Relaxed structures: Fm-3m Rh(111) on I41/amd WB(001)

5 cells of Rh(111) on 3 of WB(001), with [1-21] along [1-10]; the film is strained by −1.2% and −5.0% in the plane and +1.9% along its normal. The learned potential PET-MAD placed the film on the substrate, for up to three pairs of terminations. DFT then relaxed up to 6 Å on each side of the interface, with the rest of the substrate held and the rest of the film rigid, and the same atoms of each slab alone.

The strained slab of Fm-3m Rh(111) alone (Rh30), relaxed in r2SCAN+rVV10:
30
Lattice="3.1234 3.1234 0 -6.2467 3.1234 0 0 0 25.6" pbc="T T F"
Rh -1.537 1.596 7.292
Rh 0.962 2.221 7.292
Rh -3.411 3.47 7.292
Rh -0.911 4.095 7.292
Rh -2.786 5.969 7.292
Rh -2.979 2.03 9.483
Rh -0.479 2.654 9.483
Rh 2.019 3.279 9.482
Rh -4.852 3.904 9.483
Rh -2.354 4.529 9.482
Rh -0.049 1.215 11.683
Rh -4.422 2.465 11.683
Rh -1.923 3.089 11.683
Rh 0.576 3.714 11.684
Rh -3.797 4.963 11.683
Rh -1.492 1.648 13.914
Rh 1.006 2.273 13.914
Rh -3.366 3.522 13.914
Rh -0.868 4.147 13.914
Rh -2.742 6.021 13.914
Rh -2.941 2.07 16.115
Rh -0.442 2.695 16.115
Rh 2.056 3.32 16.115
Rh -4.815 3.944 16.115
Rh -2.316 4.569 16.115
Rh -0.015 1.25 18.308
Rh -4.388 2.5 18.308
Rh -1.889 3.124 18.308
Rh 0.61 3.749 18.308
Rh -3.763 4.998 18.308
